Relaxed structures: V in Pt

A learned potential found and relaxed each structure, and DFT relaxed its atoms further wherever its forces called for that.

Bulk Pt with one V atom (Pt107V), relaxed in r2SCAN:
108
Lattice="11.8194 0 0 0 11.8194 0 0 0 11.8194" pbc="T T T"
V 0.001 0.003 0.006
Pt 3.957 0.003 0.006
Pt 7.864 0.003 0.006
Pt 1.93 1.931 0.006
Pt 9.892 1.931 0.006
Pt 5.911 1.979 0.006
Pt 3.939 3.94 0.006
Pt 7.883 3.94 0.006
Pt 0.001 3.959 0.006
Pt 1.977 5.912 0.006
Pt 5.911 5.912 0.006
Pt 9.844 5.912 0.006
Pt 0.001 7.866 0.006
Pt 3.939 7.884 0.006
Pt 7.883 7.884 0.006
Pt 5.911 9.846 0.006
Pt 1.93 9.893 0.006
Pt 9.892 9.893 0.006
Pt 1.93 0.003 1.934
Pt 9.892 0.003 1.934
Pt 0.001 1.931 1.934
Pt 0.001 9.893 1.934
Pt 5.911 0.003 1.982
Pt 3.927 1.962 1.966
Pt 7.894 1.962 1.966
Pt 1.961 3.929 1.966
Pt 5.911 3.939 1.975
Pt 9.861 3.929 1.966
Pt 0.001 5.912 1.982
Pt 3.937 5.912 1.975
Pt 7.884 5.912 1.975
Pt 1.961 7.896 1.966
Pt 5.911 7.886 1.975
Pt 9.861 7.896 1.966
Pt 3.927 9.862 1.966
Pt 7.894 9.862 1.966
Pt 3.939 0.003 3.944
Pt 7.883 0.003 3.944
Pt 1.961 1.962 3.932
Pt 5.911 1.972 3.942
Pt 9.861 1.962 3.932
Pt 0.001 3.94 3.944
Pt 3.934 3.936 3.939
Pt 7.887 3.936 3.939
Pt 1.97 5.912 3.942
Pt 5.911 5.912 3.943
Pt 9.851 5.912 3.942
Pt 0.001 7.884 3.944
Pt 3.934 7.889 3.939
Pt 7.887 7.889 3.939
Pt 1.961 9.862 3.932
Pt 5.911 9.853 3.942
Pt 9.861 9.862 3.932
Pt 0.001 0.003 3.962
Pt 1.977 0.003 5.915
Pt 5.911 0.003 5.915
Pt 9.844 0.003 5.915
Pt 0.001 1.979 5.915
Pt 3.937 1.972 5.915
Pt 7.884 1.972 5.915
Pt 1.97 3.939 5.915
Pt 5.911 3.94 5.915
Pt 9.851 3.939 5.915
Pt 0.001 5.912 5.915
Pt 3.939 5.912 5.915
Pt 7.883 5.912 5.915
Pt 1.97 7.886 5.915
Pt 5.911 7.884 5.915
Pt 9.851 7.886 5.915
Pt 0.001 9.846 5.915
Pt 3.937 9.853 5.915
Pt 7.884 9.853 5.915
Pt 0.001 0.003 7.869
Pt 3.939 0.003 7.887
Pt 7.883 0.003 7.887
Pt 1.961 1.962 7.899
Pt 5.911 1.972 7.889
Pt 9.861 1.962 7.899
Pt 0.001 3.94 7.887
Pt 3.934 3.936 7.892
Pt 7.887 3.936 7.892
Pt 1.97 5.912 7.889
Pt 5.911 5.912 7.888
Pt 9.851 5.912 7.889
Pt 0.001 7.884 7.887
Pt 3.934 7.889 7.892
Pt 7.887 7.889 7.892
Pt 1.961 9.862 7.899
Pt 5.911 9.853 7.889
Pt 9.861 9.862 7.899
Pt 5.911 0.003 9.849
Pt 0.001 5.912 9.849
Pt 1.93 0.003 9.897
Pt 9.892 0.003 9.897
Pt 0.001 1.931 9.897
Pt 3.927 1.962 9.865
Pt 7.894 1.962 9.865
Pt 1.961 3.929 9.865
Pt 5.911 3.939 9.856
Pt 9.861 3.929 9.865
Pt 3.937 5.912 9.856
Pt 7.884 5.912 9.856
Pt 1.961 7.896 9.865
Pt 5.911 7.886 9.856
Pt 9.861 7.896 9.865
Pt 0.001 9.893 9.897
Pt 3.927 9.862 9.865
Pt 7.894 9.862 9.865

A periodic bicrystal of Pt with high-angle grain boundaries, with one V atom (Pt87V), relaxed in r2SCAN:
88
Lattice="7.8796 0 0 0 8.8097 0 1.9699 1.3214 20.1639" pbc="T T T"
Pt 2.452 3.338 0.026
Pt 6.391 3.339 0.007
Pt 0.491 7.754 0.033
Pt 4.412 7.754 0.033
Pt 2.451 0.72 0.94
Pt 6.391 0.723 0.888
Pt 0.492 5.118 0.883
Pt 4.41 5.118 0.883
Pt 0.512 2.54 1.811
Pt 4.391 2.54 1.809
Pt 2.451 6.95 1.809
Pt 6.391 6.964 1.788
Pt 6.391 4.294 2.72
Pt 2.451 4.275 2.795
Pt 0.49 8.707 2.806
Pt 4.411 8.706 2.806
Pt 6.39 1.67 3.373
Pt 0.466 6.034 3.397
Pt 4.437 6.033 3.397
Pt 2.451 1.633 3.593
Pt 2.449 7.859 4.638
Pt 0.474 3.462 4.656
Pt 4.427 3.464 4.656
Pt 6.389 7.933 4.665
Pt 6.388 1.783 5.84
V 2.448 1.909 5.891
Pt 4.422 6.229 5.873
Pt 8.354 6.229 5.873
Pt 2.449 4.405 6.369
Pt 4.329 8.914 6.397
Pt 8.448 8.914 6.397
Pt 6.388 4.445 6.49
Pt 4.36 2.69 7.375
Pt 8.416 2.691 7.375
Pt 2.448 7.096 7.474
Pt 6.388 7.109 7.475
Pt 2.448 0.912 8.253
Pt 6.388 0.901 8.325
Pt 4.409 5.261 8.362
Pt 8.366 5.261 8.362
Pt 2.448 3.543 9.211
Pt 6.387 3.529 9.221
Pt 4.412 7.946 9.184
Pt 8.363 7.946 9.184
Pt 4.403 1.776 10.06
Pt 8.372 1.776 10.059
Pt 2.447 6.172 10.102
Pt 6.388 6.166 10.098
Pt 4.405 4.401 11.009
Pt 8.369 4.401 11.01
Pt 2.447 8.811 10.959
Pt 6.388 8.814 10.953
Pt 2.447 2.624 11.845
Pt 6.388 2.628 11.828
Pt 4.417 7.046 11.833
Pt 8.357 7.047 11.835
Pt 6.387 5.205 12.739
Pt 4.416 9.617 12.72
Pt 8.358 9.618 12.721
Pt 2.447 5.207 12.752
Pt 2.446 7.87 13.742
Pt 6.389 7.87 13.725
Pt 4.415 3.458 13.757
Pt 8.36 3.456 13.758
Pt 2.449 1.703 14.349
Pt 6.385 1.704 14.336
Pt 4.416 6.121 14.339
Pt 8.358 6.117 14.341
Pt 2.446 4.502 15.584
Pt 6.391 4.491 15.568
Pt 4.422 8.886 15.564
Pt 8.355 8.892 15.569
Pt 2.448 1.975 16.815
Pt 6.395 1.972 16.808
Pt 4.421 6.372 16.809
Pt 8.362 6.379 16.811
Pt 4.423 3.719 17.421
Pt 8.358 3.725 17.435
Pt 2.452 8.134 17.424
Pt 6.39 8.13 17.424
Pt 2.456 5.454 18.411
Pt 6.386 5.453 18.409
Pt 4.422 9.858 18.407
Pt 8.36 9.862 18.422
Pt 2.467 2.882 19.33
Pt 6.375 2.881 19.327
Pt 4.422 7.293 19.318
Pt 8.361 7.291 19.32

A periodic bicrystal of Pt with high-angle grain boundaries, with one V atom (Pt87V), relaxed in r2SCAN:
88
Lattice="7.8796 0 0 0 8.8097 0 1.9699 1.3214 20.1639" pbc="T T T"
Pt 2.452 3.332 0.017
Pt 6.392 3.34 0.017
Pt 4.411 5.098 0.849
Pt 2.451 0.706 0.884
Pt 6.392 0.712 0.873
Pt 0.492 5.099 0.851
Pt 0.496 2.53 1.806
Pt 4.408 2.529 1.805
Pt 2.451 6.942 1.778
Pt 6.392 6.93 1.754
Pt 6.392 4.258 2.745
Pt 2.451 4.269 2.786
Pt 0.476 8.66 2.774
Pt 4.427 8.659 2.774
Pt 2.452 1.597 3.398
Pt 6.391 1.607 3.386
Pt 0.476 6.011 3.377
Pt 4.428 6.01 3.373
Pt 0.472 3.48 4.63
Pt 4.428 3.475 4.622
Pt 2.448 7.889 4.635
Pt 6.391 7.879 4.623
Pt 4.415 6.242 5.842
Pt 2.448 1.836 5.863
Pt 6.387 1.834 5.859
Pt 8.359 6.245 5.851
Pt 2.448 4.493 6.449
Pt 6.387 4.493 6.449
Pt 4.419 8.894 6.462
Pt 8.356 8.894 6.473
Pt 4.417 2.748 7.459
Pt 8.357 2.746 7.464
Pt 2.449 7.147 7.466
Pt 6.386 7.148 7.463
Pt 4.419 5.325 8.35
Pt 2.45 0.91 8.37
Pt 6.384 0.91 8.367
Pt 8.355 5.324 8.361
Pt 2.454 3.55 9.207
Pt 6.38 3.55 9.207
Pt 4.418 7.948 9.222
Pt 8.356 7.949 9.232
Pt 4.418 1.772 10.107
Pt 8.356 1.768 10.104
Pt 2.461 6.176 10.115
Pt 6.373 6.176 10.116
Pt 4.417 4.408 10.994
Pt 8.357 4.401 10.97
Pt 2.46 8.8 11.006
Pt 6.374 8.8 11.006
Pt 2.46 2.638 11.841
Pt 6.374 2.638 11.841
Pt 8.357 7.03 11.847
Pt 4.418 7.032 11.907
Pt 8.357 9.607 12.738
Pt 2.479 5.218 12.764
Pt 6.356 5.218 12.765
Pt 4.418 9.62 12.765
Pt 8.358 3.454 13.679
Pt 4.417 3.484 13.775
Pt 2.443 7.858 13.769
Pt 6.392 7.859 13.77
Pt 2.433 1.716 14.35
Pt 6.401 1.717 14.35
Pt 8.357 6.081 14.324
Pt 4.418 6.147 14.544
Pt 2.417 4.48 15.58
Pt 6.421 4.479 15.579
Pt 4.419 8.859 15.582
Pt 8.359 8.895 15.605
Pt 2.461 1.94 16.825
Pt 6.382 1.939 16.825
V 4.421 6.356 16.84
Pt 8.362 6.373 16.78
Pt 4.421 3.783 17.329
Pt 2.523 8.069 17.375
Pt 6.319 8.069 17.374
Pt 8.36 3.725 17.465
Pt 2.526 5.487 18.311
Pt 6.316 5.487 18.31
Pt 4.422 9.885 18.429
Pt 8.361 9.871 18.425
Pt 4.421 7.277 19.249
Pt 2.463 2.929 19.311
Pt 6.38 2.929 19.311
Pt 8.361 7.274 19.278
Pt 2.455 9.06 20.157
Pt 6.388 9.06 20.157

A periodic bicrystal of Pt with high-angle grain boundaries, with one V atom (Pt87V), relaxed in r2SCAN:
88
Lattice="7.8796 0 0 0 8.8097 0 1.9699 1.3214 20.1639" pbc="T T T"
Pt 2.454 3.39 0.018
Pt 6.392 3.392 0.018
Pt 2.457 0.755 0.867
Pt 6.389 0.755 0.874
Pt 0.482 5.165 0.89
Pt 4.423 5.165 0.89
Pt 0.481 2.588 1.786
Pt 4.425 2.591 1.787
Pt 2.452 6.993 1.773
Pt 6.393 6.991 1.779
Pt 2.453 4.319 2.791
Pt 6.391 4.327 2.793
Pt 0.479 8.727 2.763
Pt 4.426 8.727 2.761
Pt 2.454 1.66 3.376
Pt 6.392 1.668 3.391
Pt 0.489 6.085 3.4
Pt 4.417 6.087 3.399
Pt 0.473 3.497 4.64
Pt 4.426 3.502 4.644
Pt 2.451 7.866 4.612
Pt 6.389 7.873 4.625
Pt 2.447 1.798 5.842
Pt 6.386 1.785 5.866
Pt 4.426 6.159 5.879
Pt 8.347 6.159 5.879
Pt 4.412 8.829 6.419
Pt 8.362 8.83 6.418
Pt 2.446 4.43 6.509
Pt 6.387 4.424 6.524
Pt 4.411 2.684 7.487
Pt 8.361 2.684 7.487
Pt 2.446 7.095 7.454
Pt 6.386 7.109 7.479
Pt 2.446 0.865 8.325
Pt 6.386 0.876 8.361
Pt 4.413 5.273 8.404
Pt 8.359 5.273 8.404
Pt 4.4 7.934 9.207
Pt 8.372 7.934 9.207
Pt 2.446 3.471 9.289
Pt 6.386 3.501 9.261
Pt 4.374 1.743 10.14
Pt 8.398 1.743 10.141
Pt 2.446 6.137 10.114
Pt 6.386 6.146 10.125
Pt 4.373 4.314 11.032
Pt 8.399 4.314 11.032
Pt 2.446 8.817 10.987
Pt 6.386 8.777 10.981
Pt 4.396 6.996 11.836
Pt 8.377 6.996 11.837
V 2.446 2.591 11.862
Pt 6.386 2.591 11.855
Pt 2.447 5.056 12.744
Pt 6.387 5.158 12.741
Pt 4.379 9.609 12.708
Pt 8.394 9.609 12.709
Pt 4.398 3.379 13.723
Pt 8.376 3.378 13.723
Pt 2.446 7.794 13.719
Pt 6.388 7.787 13.703
Pt 2.448 1.627 14.317
Pt 6.386 1.621 14.334
Pt 4.393 6.042 14.337
Pt 8.381 6.04 14.338
Pt 4.412 8.873 15.51
Pt 8.365 8.876 15.512
Pt 2.45 4.538 15.593
Pt 6.389 4.577 15.588
Pt 2.452 2.07 16.78
Pt 6.394 2.057 16.782
Pt 4.421 6.447 16.8
Pt 8.363 6.449 16.8
Pt 4.427 3.794 17.418
Pt 8.357 3.797 17.418
Pt 2.452 8.21 17.39
Pt 6.391 8.207 17.391
Pt 2.453 5.515 18.411
Pt 6.392 5.522 18.41
Pt 4.42 9.916 18.374
Pt 8.365 9.917 18.376
Pt 2.451 2.933 19.314
Pt 6.394 2.934 19.304
Pt 4.422 7.343 19.308
Pt 8.363 7.344 19.308
Pt 2.452 9.114 20.159
Pt 6.393 9.112 20.155

A periodic bicrystal of Pt with high-angle grain boundaries, with one V atom (Pt88V), relaxed in r2SCAN:
89
Lattice="7.8796 0 0 0 8.8097 0 1.9699 1.3214 20.1639" pbc="T T T"
Pt 2.478 3.487 0.046
Pt 6.358 3.487 0.046
Pt 0.478 7.914 0.08
Pt 4.417 7.929 0.077
Pt 2.47 0.881 0.932
Pt 6.366 0.882 0.929
Pt 0.479 5.282 0.908
Pt 4.417 5.281 0.871
Pt 0.479 2.72 1.791
Pt 4.417 2.732 1.814
Pt 2.453 7.121 1.798
Pt 6.382 7.122 1.795
Pt 2.45 4.479 2.796
Pt 6.385 4.478 2.794
Pt 0.479 8.878 2.814
Pt 4.417 8.888 2.846
Pt 2.433 1.842 3.406
Pt 6.402 1.841 3.399
Pt 0.475 6.225 3.392
Pt 4.42 6.215 3.384
Pt 0.481 3.5 4.627
Pt 4.416 3.481 4.635
Pt 2.447 7.881 4.622
Pt 6.39 7.88 4.618
Pt 4.413 6.056 5.849
Pt 2.454 1.651 5.867
Pt 6.384 1.652 5.855
Pt 8.365 6.063 5.857
Pt 6.39 4.315 6.449
Pt 4.419 8.717 6.445
Pt 8.358 8.721 6.445
Pt 2.447 4.309 6.462
Pt 4.424 2.584 7.447
Pt 8.353 2.581 7.441
Pt 2.451 6.996 7.433
Pt 6.387 6.994 7.424
Pt 6.388 0.758 8.335
Pt 4.421 5.164 8.337
Pt 8.356 5.161 8.339
Pt 2.449 0.759 8.351
Pt 2.448 3.377 9.193
Pt 6.389 3.378 9.19
Pt 4.418 7.797 9.179
Pt 8.358 7.797 9.177
Pt 4.414 1.605 10.094
Pt 8.362 1.604 10.094
Pt 2.448 6.004 10.057
Pt 6.388 6.019 10.061
Pt 4.421 4.23 10.94
Pt 8.355 4.229 10.942
Pt 6.388 8.657 10.943
Pt 2.448 8.649 10.964
Pt 2.449 2.481 11.839
Pt 6.388 2.47 11.825
Pt 4.397 6.884 11.776
Pt 8.379 6.884 11.775
Pt 2.449 5.081 12.691
Pt 6.387 5.053 12.655
Pt 4.4 9.464 12.74
Pt 8.376 9.464 12.739
Pt 6.388 7.783 13.59
Pt 4.372 3.316 13.693
Pt 8.404 3.316 13.693
Pt 2.448 7.72 13.73
Pt 6.388 1.607 14.336
Pt 4.449 6.018 14.308
Pt 8.327 6.017 14.307
Pt 2.448 1.544 14.388
Pt 6.387 4.325 15.402
Pt 2.448 4.53 15.488
Pt 4.458 8.984 15.696
Pt 8.318 8.982 15.695
V 6.388 6.825 15.793
Pt 6.388 2.073 16.816
Pt 2.447 2.198 16.809
Pt 4.124 6.508 16.792
Pt 8.653 6.507 16.791
Pt 4.46 3.915 17.382
Pt 8.314 3.915 17.383
Pt 2.448 8.419 17.521
Pt 6.388 8.334 17.633
Pt 6.387 5.652 18.334
Pt 4.406 1.28 18.477
Pt 8.37 1.28 18.478
Pt 2.448 5.52 18.555
Pt 6.387 3.08 19.312
Pt 4.401 7.444 19.332
Pt 8.375 7.443 19.331
Pt 2.449 3.014 19.361

A periodic bicrystal of Pt with high-angle grain boundaries, with one V atom (Pt95V), relaxed in r2SCAN:
96
Lattice="8.3576 0 0 0 8.3576 0 0 -0.8358 21.7002" pbc="T T T"
Pt 0.687 1.149 0.412
Pt 3.475 1.149 0.412
Pt 6.26 1.106 0.401
Pt 4.894 3.509 0.94
Pt 7.626 3.509 0.94
Pt 2.081 3.508 0.973
Pt 6.26 5.837 1.558
Pt 0.693 5.868 1.606
Pt 3.469 5.868 1.606
Pt 4.871 8.144 2.373
Pt 7.648 8.144 2.373
Pt 2.081 8.164 2.39
Pt 0.688 2.053 3.048
Pt 3.474 2.053 3.048
Pt 6.26 2.071 3.024
Pt 4.861 4.412 3.533
Pt 7.659 4.412 3.533
Pt 2.081 4.41 3.557
Pt 0.683 6.709 4.211
Pt 3.479 6.709 4.211
Pt 6.26 6.698 4.224
Pt 2.081 2.545 5.365
Pt 4.87 2.542 5.354
Pt 7.649 2.542 5.354
Pt 0.688 0.247 6.015
Pt 3.474 0.247 6.015
Pt 6.26 0.248 6.016
Pt 2.081 6.265 6.523
Pt 4.865 6.269 6.53
Pt 7.655 6.269 6.53
Pt 0.687 4.001 7.177
Pt 3.475 4.001 7.177
Pt 6.26 4.003 7.174
Pt 2.081 1.69 7.968
Pt 4.867 1.691 7.966
Pt 7.653 1.691 7.966
Pt 0.688 7.69 8.605
Pt 3.474 7.69 8.605
Pt 6.26 7.692 8.606
Pt 2.081 5.35 9.164
Pt 4.867 5.35 9.162
Pt 7.653 5.35 9.162
Pt 0.688 3.063 9.904
Pt 3.474 3.063 9.904
Pt 6.26 3.064 9.905
Pt 2.081 0.753 10.583
Pt 4.867 0.755 10.585
Pt 7.652 0.755 10.585
Pt 0.688 6.753 11.158
Pt 3.474 6.753 11.158
Pt 6.26 6.752 11.157
Pt 2.081 4.44 11.832
Pt 4.867 4.441 11.834
Pt 7.653 4.441 11.834
Pt 0.687 2.154 12.577
Pt 3.475 2.154 12.577
Pt 6.26 2.155 12.581
Pt 2.081 -0.181 13.139
Pt 4.867 -0.183 13.14
Pt 7.653 -0.183 13.14
Pt 0.687 5.817 13.769
Pt 3.475 5.817 13.769
Pt 6.26 5.818 13.772
Pt 2.081 3.502 14.555
Pt 4.871 3.505 14.564
Pt 7.649 3.505 14.564
Pt 0.689 1.242 15.222
Pt 3.473 1.242 15.222
Pt 6.26 1.241 15.224
Pt 2.081 7.258 15.724
Pt 4.866 7.27 15.731
Pt 7.654 7.27 15.731
Pt 0.682 4.973 16.37
Pt 3.48 4.973 16.37
Pt 6.26 4.986 16.383
Pt 2.081 0.778 17.54
Pt 4.863 0.809 17.543
Pt 7.657 0.809 17.543
Pt 0.696 3.083 18.16
Pt 3.466 3.083 18.16
Pt 6.26 3.119 18.229
Pt 2.081 5.393 18.699
Pt 4.88 5.427 18.722
Pt 7.64 5.427 18.722
Pt 0.691 -0.669 19.365
Pt 3.472 -0.669 19.365
Pt 6.26 -0.64 19.353
Pt 2.081 1.663 20.134
Pt 4.887 1.688 20.141
Pt 7.633 1.688 20.141
Pt 0.632 4.048 20.739
Pt 3.53 4.048 20.739
V 6.26 4.021 20.731
Pt 4.894 6.338 21.312
Pt 7.626 6.338 21.312
Pt 2.081 6.38 21.336

A periodic bicrystal of Pt with high-angle grain boundaries, with one V atom (Pt95V), relaxed in r2SCAN:
96
Lattice="8.3576 0 0 0 8.3576 0 0 -0.8358 21.7002" pbc="T T T"
Pt 0.741 1.114 0.401
V 3.474 1.125 0.4
Pt 6.207 1.114 0.401
Pt 2.106 3.404 0.97
Pt 4.842 3.404 0.97
Pt 7.653 3.424 0.976
Pt 3.474 5.834 1.602
Pt 0.69 5.862 1.594
Pt 6.258 5.862 1.594
Pt 2.106 8.197 2.344
Pt 4.842 8.197 2.344
Pt 7.653 8.183 2.393
Pt 3.474 2.108 2.979
Pt 0.683 2.075 3.062
Pt 6.265 2.075 3.062
Pt 2.076 4.406 3.549
Pt 4.872 4.406 3.549
Pt 7.653 4.409 3.542
Pt 0.685 6.679 4.199
Pt 3.474 6.715 4.177
Pt 6.263 6.679 4.199
Pt 2.087 2.523 5.361
Pt 4.861 2.523 5.361
Pt 7.653 2.548 5.373
Pt 0.688 0.239 5.997
Pt 3.474 0.237 6.006
Pt 6.26 0.239 5.997
Pt 2.082 6.264 6.508
Pt 4.866 6.264 6.508
Pt 7.653 6.281 6.541
Pt 0.689 4.008 7.18
Pt 3.474 4.004 7.172
Pt 6.259 4.008 7.18
Pt 2.082 1.692 7.966
Pt 4.866 1.692 7.966
Pt 7.653 1.69 7.966
Pt 0.691 7.698 8.6
Pt 3.474 7.691 8.596
Pt 6.257 7.698 8.6
Pt 2.081 5.358 9.157
Pt 4.867 5.358 9.157
Pt 7.653 5.36 9.167
Pt 0.689 3.07 9.904
Pt 3.474 3.073 9.903
Pt 6.259 3.07 9.904
Pt 2.082 0.761 10.58
Pt 4.866 0.761 10.58
Pt 7.653 0.763 10.582
Pt 0.688 6.759 11.157
Pt 3.474 6.758 11.153
Pt 6.26 6.759 11.157
Pt 2.081 4.447 11.832
Pt 4.867 4.447 11.832
Pt 7.653 4.447 11.833
Pt 0.689 2.162 12.578
Pt 3.474 2.161 12.578
Pt 6.259 2.162 12.578
Pt 2.081 -0.175 13.136
Pt 4.867 -0.175 13.136
Pt 7.653 -0.172 13.134
Pt 0.69 5.826 13.769
Pt 3.474 5.826 13.769
Pt 6.258 5.826 13.769
Pt 2.082 3.515 14.562
Pt 4.866 3.515 14.562
Pt 7.653 3.516 14.563
Pt 0.689 1.254 15.223
Pt 3.474 1.253 15.225
Pt 6.259 1.254 15.223
Pt 2.084 7.278 15.726
Pt 4.864 7.278 15.726
Pt 7.653 7.269 15.715
Pt 0.694 4.986 16.377
Pt 3.474 4.983 16.381
Pt 6.254 4.986 16.377
Pt 2.084 0.803 17.548
Pt 4.864 0.803 17.548
Pt 7.653 0.79 17.528
Pt 0.676 3.088 18.173
Pt 3.474 3.098 18.196
Pt 6.273 3.088 18.173
Pt 2.078 5.423 18.71
Pt 4.87 5.423 18.71
Pt 7.653 5.405 18.697
Pt 0.682 -0.681 19.337
Pt 6.266 -0.681 19.337
Pt 3.474 -0.642 19.409
Pt 7.653 1.602 20.131
Pt 2.108 1.626 20.157
Pt 4.84 1.626 20.157
Pt 0.692 4.011 20.769
Pt 6.256 4.011 20.769
Pt 3.474 4.071 20.763
Pt 7.653 6.384 21.332
Pt 2.1 6.426 21.36
Pt 4.848 6.426 21.36

A periodic bicrystal of Pt with high-angle grain boundaries, with one V atom (Pt95V), relaxed in r2SCAN:
96
Lattice="8.3576 0 0 0 8.3576 0 0 -0.8358 21.7002" pbc="T T T"
Pt 0.688 1.114 0.424
Pt 3.477 1.12 0.435
Pt 6.257 1.12 0.435
Pt 2.087 3.436 1.014
Pt 7.647 3.436 1.014
Pt 4.867 3.438 1.067
Pt 0.688 5.832 1.598
Pt 3.485 5.822 1.613
Pt 6.249 5.822 1.613
Pt 2.08 8.146 2.391
Pt 4.867 8.132 2.393
Pt 7.654 8.146 2.391
Pt 0.688 2.057 3.094
Pt 3.49 2.012 3.17
Pt 6.244 2.012 3.17
Pt 2.093 4.401 3.566
Pt 7.641 4.401 3.566
Pt 4.867 4.337 3.741
Pt 0.688 6.687 4.209
Pt 3.462 6.685 4.205
Pt 6.272 6.685 4.205
V 4.867 2.503 5.383
Pt 2.113 2.563 5.393
Pt 7.621 2.563 5.393
Pt 3.516 0.334 5.912
Pt 6.217 0.334 5.912
Pt 0.688 0.245 6.002
Pt 2.078 6.258 6.529
Pt 4.867 6.332 6.508
Pt 7.656 6.258 6.529
Pt 3.517 4.015 7.099
Pt 6.217 4.015 7.099
Pt 0.688 3.973 7.203
Pt 4.867 1.74 7.869
Pt 2.079 1.684 7.963
Pt 7.654 1.684 7.963
Pt 0.688 7.688 8.598
Pt 3.477 7.724 8.555
Pt 6.257 7.724 8.555
Pt 4.867 5.373 9.122
Pt 2.079 5.367 9.162
Pt 7.655 5.367 9.162
Pt 0.688 3.066 9.908
Pt 3.479 3.076 9.863
Pt 6.255 3.076 9.863
Pt 2.086 0.759 10.572
Pt 4.867 0.763 10.554
Pt 7.648 0.759 10.572
Pt 3.477 6.767 11.138
Pt 6.257 6.767 11.138
Pt 0.688 6.778 11.175
Pt 2.083 4.453 11.816
Pt 4.867 4.452 11.8
Pt 7.651 4.453 11.816
Pt 0.688 2.162 12.568
Pt 3.478 2.161 12.553
Pt 6.256 2.161 12.553
Pt 2.084 -0.172 13.14
Pt 4.867 -0.181 13.132
Pt 7.65 -0.172 13.14
Pt 0.688 5.824 13.768
Pt 3.476 5.822 13.758
Pt 6.258 5.822 13.758
Pt 2.084 3.509 14.543
Pt 4.867 3.505 14.539
Pt 7.65 3.509 14.543
Pt 0.688 1.249 15.219
Pt 3.473 1.242 15.209
Pt 6.261 1.242 15.209
Pt 2.079 7.265 15.729
Pt 4.867 7.268 15.723
Pt 7.655 7.265 15.729
Pt 0.688 4.962 16.366
Pt 3.476 4.963 16.364
Pt 6.258 4.963 16.364
Pt 2.085 0.805 17.536
Pt 4.867 0.808 17.537
Pt 7.649 0.805 17.536
Pt 0.688 3.094 18.187
Pt 3.475 3.097 18.194
Pt 6.259 3.097 18.194
Pt 2.083 5.433 18.677
Pt 4.867 5.431 18.685
Pt 7.651 5.433 18.677
Pt 0.688 -0.655 19.34
Pt 3.476 -0.659 19.345
Pt 6.258 -0.659 19.345
Pt 2.082 1.649 20.152
Pt 4.867 1.649 20.162
Pt 7.651 1.649 20.152
Pt 0.688 4.045 20.753
Pt 3.477 4.039 20.774
Pt 6.257 4.039 20.774
Pt 2.08 6.387 21.325
Pt 4.867 6.386 21.336
Pt 7.654 6.387 21.325

A periodic bicrystal of Pt with high-angle grain boundaries, with one V atom (Pt99V), relaxed in r2SCAN:
100
Lattice="8.3576 -2.7859 0 2.7859 8.3576 0 0 0 20.2547" pbc="T T T"
V 8.362 -2.769 0.015
Pt 8.398 -0.073 0.015
Pt 2.7 -0.019 0.015
Pt 5.557 0.06 0.015
Pt 2.833 2.822 0.015
Pt 5.576 2.803 0.015
Pt 8.319 2.784 0.015
Pt 5.595 5.546 0.015
Pt 8.452 5.625 0.015
Pt 2.754 5.679 0.015
Pt 4.183 -1.376 1.899
Pt 9.755 1.41 1.899
Pt 7.046 -1.4 1.954
Pt 1.373 1.333 1.954
Pt 6.916 1.388 1.984
Pt 4.161 1.463 1.984
Pt 6.991 4.143 1.984
Pt 4.236 4.218 1.984
Pt 9.778 4.273 1.954
Pt 4.106 7.005 1.954
Pt 2.819 0.023 3.874
Pt 5.559 -0.021 3.883
Pt 8.356 0.046 3.874
Pt 2.752 2.82 3.883
Pt 8.4 2.786 3.883
Pt 2.796 5.559 3.874
Pt 5.593 5.627 3.883
Pt 8.332 5.583 3.874
Pt 5.576 2.803 4.249
Pt 8.362 -2.769 4.262
Pt 4.183 -1.376 5.885
Pt 9.755 1.41 5.885
Pt 8.051 -0.851 6.259
Pt 1.922 0.328 6.259
Pt 5.907 0.89 6.256
Pt 3.663 2.472 6.256
Pt 7.488 3.134 6.256
Pt 5.245 4.715 6.256
Pt 9.23 5.278 6.259
Pt 3.101 6.457 6.259
Pt 8.362 -2.769 8.236
Pt 6.092 -1.063 8.159
Pt 3.873 0.529 8.161
Pt 7.85 1.1 8.161
Pt 1.71 2.287 8.159
Pt 5.576 2.803 8.234
Pt 9.442 3.319 8.159
Pt 3.302 4.505 8.161
Pt 7.278 5.077 8.161
Pt 5.06 6.669 8.159
Pt 4.183 -1.376 10.143
Pt 8.107 -0.808 10.143
Pt 1.965 0.272 10.143
Pt 5.832 0.842 10.143
Pt 9.755 1.41 10.143
Pt 3.615 2.546 10.143
Pt 7.537 3.059 10.143
Pt 5.319 4.764 10.143
Pt 9.187 5.334 10.143
Pt 3.045 6.414 10.143
Pt 8.362 -2.769 12.049
Pt 6.092 -1.063 12.127
Pt 3.873 0.529 12.125
Pt 7.85 1.1 12.125
Pt 1.71 2.287 12.127
Pt 5.576 2.803 12.051
Pt 9.442 3.319 12.127
Pt 3.302 4.505 12.125
Pt 7.278 5.077 12.125
Pt 5.06 6.669 12.127
Pt 8.051 -0.851 14.026
Pt 1.922 0.328 14.026
Pt 5.907 0.89 14.029
Pt 3.663 2.472 14.029
Pt 7.488 3.134 14.029
Pt 5.245 4.715 14.029
Pt 9.23 5.278 14.026
Pt 3.101 6.457 14.026
Pt 4.183 -1.376 14.4
Pt 9.755 1.41 14.4
Pt 8.362 -2.769 16.023
Pt 5.576 2.803 16.037
Pt 2.819 0.023 16.412
Pt 5.559 -0.021 16.402
Pt 8.356 0.046 16.412
Pt 2.752 2.82 16.402
Pt 8.4 2.786 16.402
Pt 2.796 5.559 16.412
Pt 5.593 5.627 16.402
Pt 8.332 5.583 16.412
Pt 7.046 -1.4 18.331
Pt 1.373 1.333 18.331
Pt 6.916 1.388 18.301
Pt 4.161 1.463 18.301
Pt 6.991 4.143 18.301
Pt 4.236 4.218 18.301
Pt 9.778 4.273 18.331
Pt 4.106 7.005 18.331
Pt 4.183 -1.376 18.386
Pt 9.755 1.41 18.386
